Relaxed point defects in Cu2HgGeS4 (Pmn21)

Each is one defect in a periodic cell, named by the atoms that it adds and removes. Nearby atoms may have rearranged, and its site needn't be the most stable one. Unless it was free, the lattice is the bulk crystal's, which may come from another functional.

One S vacancy (Cu16Ge8Hg8S31), relaxed in r2SCAN:
63
Lattice="7.7042 6.544 -6.3155 7.7042 -6.544 -6.3155 -7.7042 -6.544 -6.3155" pbc="T T T"
Cu 5.762 -7.601 -15.687
Ge 3.893 -4.445 -15.736
S 3.858 -8.783 -15.189
S 5.773 -5.416 -15.025
Cu 5.835 -5.39 -12.729
Hg 3.795 -8.686 -12.631
Cu 1.936 -5.408 -12.602
Hg 3.912 -2.268 -12.643
Hg 11.497 -2.268 -12.643
Ge 0 -2.12 -12.619
Ge 7.704 -2.08 -12.631
Ge 0 -8.799 -12.348
S 0 -4.297 -12.039
S 7.704 -4.261 -12.007
S 5.943 -7.52 -11.775
S 1.75 -7.507 -11.685
S 3.886 -4.654 -11.685
S 1.766 -1.078 -11.684
S 13.643 -1.078 -11.684
S 5.951 -1.009 -11.692
S 9.458 -1.009 -11.692
Hg 0 -10.76 -10.468
Cu 5.779 -7.649 -9.493
Hg 0 -4.305 -9.478
Hg 7.704 -4.161 -9.497
Hg 7.704 2.225 -9.466
Cu -1.917 -7.681 -9.416
Cu 1.917 -7.681 -9.416
Ge -3.847 -4.433 -9.43
Ge 3.847 -4.433 -9.43
Cu 5.814 -1.152 -9.391
Cu 9.594 -1.152 -9.391
Cu 1.942 -1.057 -9.372
Ge 3.811 2.099 -9.42
S -3.872 -8.796 -8.87
S 3.872 -8.796 -8.87
S 3.846 -2.239 -8.873
S 1.932 1.128 -8.71
S -2.083 -5.536 -8.573
S 2.083 -5.536 -8.573
S 5.633 -5.525 -8.588
S 5.594 1.005 -8.567
S 9.814 1.005 -8.567
S 0 -8.524 -8.519
S 0 -1.924 -8.513
S 7.704 -1.923 -8.343
Cu -5.336 -5.772 -6.405
Cu 5.336 -5.772 -6.405
Cu 1.869 1.154 -6.414
Cu -1.923 -5.435 -6.289
Cu 1.923 -5.435 -6.289
Ge 0 -2.109 -6.275
Hg 3.909 -2.142 -6.316
Cu 5.768 1.136 -6.286
S 0 -4.294 -5.706
S 1.761 -0.976 -5.46
S -3.818 -4.549 -5.365
S 3.818 -4.549 -5.365
S 5.954 -0.963 -5.37
S 3.818 1.89 -5.37
Cu 1.925 -1.105 -3.178
S 2.071 1.019 -2.272
S 0 -1.906 -2.229

Au in place of one Hg atom (AuCu16Ge8Hg7S32, charge +1), loosely relaxed in r2SCAN:
64
Lattice="7.7042 6.544 -6.3155 7.7042 -6.544 -6.3155 -7.7042 6.544 -6.3155" pbc="T T T"
Cu 5.771 5.482 -15.751
Ge 3.889 8.625 -15.764
S 3.873 4.287 -15.21
S 7.704 4.636 -14.868
S 5.691 7.61 -14.922
Cu 1.908 1.127 -12.622
Cu 5.791 1.128 -12.617
Cu 9.623 1.129 -12.619
Cu 13.501 1.125 -12.62
Hg 3.839 4.296 -12.642
Ge 0.001 4.404 -12.598
Ge 7.707 4.449 -12.613
Cu 1.917 7.677 -12.628
Cu 5.794 7.674 -12.644
Ge 0 10.998 -12.608
S -0.001 2.239 -12.011
S 7.707 2.268 -12.043
S 0.002 8.811 -12.049
S 1.76 5.54 -11.754
S 5.936 5.537 -11.758
S 3.852 1.903 -11.707
S 11.56 1.903 -11.706
S 3.856 8.44 -11.707
Au 0.023 2.303 -9.559
Cu 5.763 -1.141 -9.46
Cu 9.647 -1.14 -9.459
Hg 7.709 2.241 -9.477
Cu 1.908 5.401 -9.45
Cu 5.761 5.407 -9.466
Ge -3.847 8.635 -9.454
Ge 3.849 8.634 -9.455
Hg 0.001 8.793 -9.49
Cu 1.936 -1.066 -9.436
Ge 3.821 2.08 -9.449
Cu -1.909 5.401 -9.448
S 3.833 -2.258 -8.894
S -3.845 4.275 -8.898
S 3.845 4.274 -8.898
S 5.611 0.997 -8.596
S 9.803 0.997 -8.596
S 2.023 1.062 -8.602
S 0 4.565 -8.562
S -2.075 7.537 -8.591
S 2.077 7.538 -8.592
S 5.622 7.548 -8.599
S 7.705 -1.901 -8.537
S 7.702 4.638 -8.545
Hg 3.867 -2.249 -6.326
Cu 1.913 1.132 -6.324
Cu 5.792 1.132 -6.311
Hg -3.851 4.291 -6.344
Hg 3.85 4.289 -6.345
Ge 0.001 4.442 -6.315
S 0.001 2.261 -5.72
S 1.772 -1.004 -5.441
S 5.946 -1.006 -5.438
S 3.852 1.896 -5.39
S -5.933 5.537 -5.426
S -1.766 5.533 -5.439
S 1.768 5.535 -5.438
S 5.931 5.534 -5.426
Hg 0.002 2.269 -3.182
Cu 1.94 -1.14 -3.15
S 2.086 1.003 -2.284

Au in place of one Hg atom (AuCu16Ge8Hg7S32, charge -1), relaxed in r2SCAN:
64
Lattice="7.7042 6.544 -6.3155 7.7042 -6.544 -6.3155 -7.7042 6.544 -6.3155" pbc="T T T"
Cu 5.774 5.509 -15.77
Ge 3.902 8.615 -15.735
S 3.875 4.297 -15.204
S 5.704 7.637 -14.956
S 7.689 4.638 -14.855
Cu 5.781 7.681 -12.697
Cu 1.923 1.138 -12.631
Cu 5.801 1.132 -12.627
Cu 9.63 1.131 -12.633
Cu 13.501 1.14 -12.61
Hg 3.842 4.279 -12.64
Ge -0.001 4.409 -12.596
Ge 7.705 4.455 -12.609
Cu 1.922 7.681 -12.629
Ge 0.008 10.998 -12.599
S 0.01 2.254 -12.015
S 7.715 2.274 -12.047
S 0.008 8.815 -12.036
S 1.765 5.542 -11.759
S 5.938 5.549 -11.757
S 3.867 1.896 -11.686
S 11.556 1.896 -11.68
S 3.866 8.435 -11.689
Au 0.424 2.546 -9.644
Cu 1.917 -1.119 -9.472
Cu 5.762 -1.134 -9.466
Cu 9.648 -1.133 -9.465
Hg 7.734 2.254 -9.487
Cu -1.974 5.412 -9.47
Cu 1.895 5.352 -9.48
Cu 5.766 5.413 -9.476
Hg 0.019 8.795 -9.47
Ge 3.846 2.075 -9.43
Ge 3.862 8.635 -9.441
Ge -3.85 8.655 -9.445
S 3.838 -2.266 -8.885
S -3.874 4.273 -8.89
S 3.851 4.275 -8.892
S 2.074 1.013 -8.596
S 5.643 1.009 -8.592
S 9.792 1.008 -8.589
S 2.095 7.525 -8.597
S -2.083 7.558 -8.591
S 5.637 7.553 -8.583
S 7.705 -1.892 -8.528
S -0.049 4.645 -8.523
S 7.697 4.643 -8.531
Hg 3.872 -2.277 -6.322
Cu 1.922 1.132 -6.321
Cu 5.797 1.135 -6.312
Hg -3.835 4.276 -6.346
Hg 3.862 4.294 -6.339
Ge 0.004 4.444 -6.303
S 0.001 2.258 -5.734
S 1.775 -1.011 -5.437
S 5.942 -1.005 -5.432
S 3.855 1.903 -5.378
S -5.921 5.539 -5.437
S -1.766 5.536 -5.428
S 1.775 5.537 -5.428
S 5.942 5.539 -5.43
Cu 1.923 -1.131 -3.159
Hg 0.007 2.29 -3.198
S 2.085 1.013 -2.28

Au in place of one Hg atom (AuCu16Ge8Hg7S32, atomic moments summing to 0.9 μB), relaxed in r2SCAN:
64
Lattice="7.7042 6.544 -6.3155 7.7042 -6.544 -6.3155 -7.7042 6.544 -6.3155" pbc="T T T"
Cu 5.772 5.506 -15.763
Ge 3.905 8.611 -15.74
S 3.876 4.288 -15.207
S 5.71 7.633 -14.953
S 7.689 4.642 -14.861
Cu 5.781 7.67 -12.689
Cu 1.922 1.137 -12.626
Cu 5.801 1.13 -12.621
Cu 9.633 1.132 -12.623
Cu 13.497 1.132 -12.612
Hg 3.844 4.293 -12.644
Ge 0.007 4.415 -12.602
Ge 7.704 4.455 -12.611
Cu 1.923 7.678 -12.626
Ge 0.002 11 -12.603
S -0.001 2.249 -12.026
S 7.716 2.274 -12.047
S 0.009 8.817 -12.04
S 5.937 5.548 -11.754
S 3.867 1.905 -11.696
S 11.56 1.902 -11.686
S 1.764 5.544 -11.749
S 3.866 8.44 -11.697
Au 0.398 2.5 -9.667
Cu 1.92 -1.086 -9.451
Cu 5.764 -1.138 -9.461
Cu 9.654 -1.134 -9.463
Hg 7.738 2.251 -9.486
Cu -1.944 5.414 -9.462
Cu 1.889 5.371 -9.456
Cu 5.76 5.415 -9.467
Hg 0.023 8.8 -9.479
Ge 3.855 2.083 -9.438
Ge -3.848 8.644 -9.448
Ge 3.856 8.641 -9.448
S 3.832 -2.254 -8.886
S -3.858 4.272 -8.893
S 3.843 4.28 -8.894
S 2.073 1.041 -8.586
S 5.641 1.006 -8.593
S 9.798 1.006 -8.59
S -2.071 7.548 -8.591
S 2.095 7.535 -8.591
S 5.632 7.558 -8.59
S 7.707 -1.894 -8.535
S -0.039 4.598 -8.534
S 7.695 4.644 -8.538
Hg 3.862 -2.268 -6.321
Cu 1.918 1.132 -6.312
Cu 5.799 1.133 -6.308
Hg -3.843 4.281 -6.347
Hg 3.857 4.293 -6.34
Ge 0.004 4.443 -6.299
S -0.003 2.258 -5.734
S 1.771 -1.007 -5.434
S 5.944 -1.009 -5.44
S 3.859 1.9 -5.381
S -5.932 5.543 -5.428
S -1.767 5.536 -5.431
S 1.772 5.537 -5.431
S 5.933 5.537 -5.43
Cu 1.931 -1.139 -3.152
Hg 0.008 2.281 -3.199
S 2.087 1.007 -2.28

One Cu vacancy (Cu15Ge8Hg8S32), relaxed in r2SCAN:
63
Lattice="7.7042 6.544 -6.3155 7.7042 -6.544 -6.3155 -7.7042 -6.544 -6.3155" pbc="T T T"
Hg 7.773 -4.312 -15.925
Cu 5.766 -7.648 -15.774
Ge 3.876 -4.434 -15.751
S 3.855 -8.796 -15.192
S 5.658 -5.511 -14.912
Hg 11.563 -2.228 -12.666
Hg 3.796 -8.947 -12.635
Ge -0.032 -8.656 -12.593
Cu 1.936 -5.433 -12.615
Cu 5.787 -5.442 -12.621
Hg 3.746 -2.172 -12.63
Ge 0.02 -2.101 -12.576
Ge 7.692 -2.128 -12.6
S 0.025 -10.817 -12.104
S 0.002 -4.304 -12.047
S 7.7 -4.307 -12.013
S 1.758 -7.563 -11.759
S 5.897 -7.583 -11.765
S 5.924 -1.022 -11.764
S 13.637 -1.004 -11.75
S 3.864 -4.606 -11.701
S 1.725 -0.967 -11.744
S 9.462 -1.024 -11.743
Cu 1.926 -7.663 -9.472
Cu 5.793 -7.651 -9.472
Ge -3.856 -4.448 -9.461
Ge 3.872 -4.434 -9.454
Hg 0.009 -4.298 -9.498
Cu 1.918 -1.111 -9.481
Cu 5.765 -1.113 -9.477
Cu 9.632 -1.121 -9.451
Ge 3.883 2.106 -9.465
Hg 7.717 2.26 -9.494
Cu -1.921 -7.656 -9.443
Hg 7.828 -4.331 -9.429
S -3.848 -8.79 -8.883
S 3.863 -8.787 -8.896
S 3.846 -2.244 -8.882
S -2.069 -5.518 -8.585
S 2.1 -5.532 -8.594
S 5.641 -5.518 -8.599
S 2.108 1.02 -8.578
S 5.641 1.012 -8.586
S 9.805 1.014 -8.588
S 0.006 -8.483 -8.531
S -0.002 -1.91 -8.53
S 7.686 -1.906 -8.53
Cu -1.949 -5.409 -6.282
Cu 1.924 -5.44 -6.305
Cu 5.803 -5.397 -6.303
Hg 3.849 -2.249 -6.329
Ge -0.018 -2.105 -6.282
Cu 1.915 1.12 -6.301
Cu 5.784 1.124 -6.307
S 0.001 -4.301 -5.731
S 3.853 -4.637 -5.371
S 1.756 -1.013 -5.428
S 5.916 -0.993 -5.42
S 3.855 1.93 -5.397
S -3.903 -4.716 -5.344
Cu 1.942 -1.068 -3.137
S 0.014 -1.91 -2.207
S 2.154 1.017 -2.227
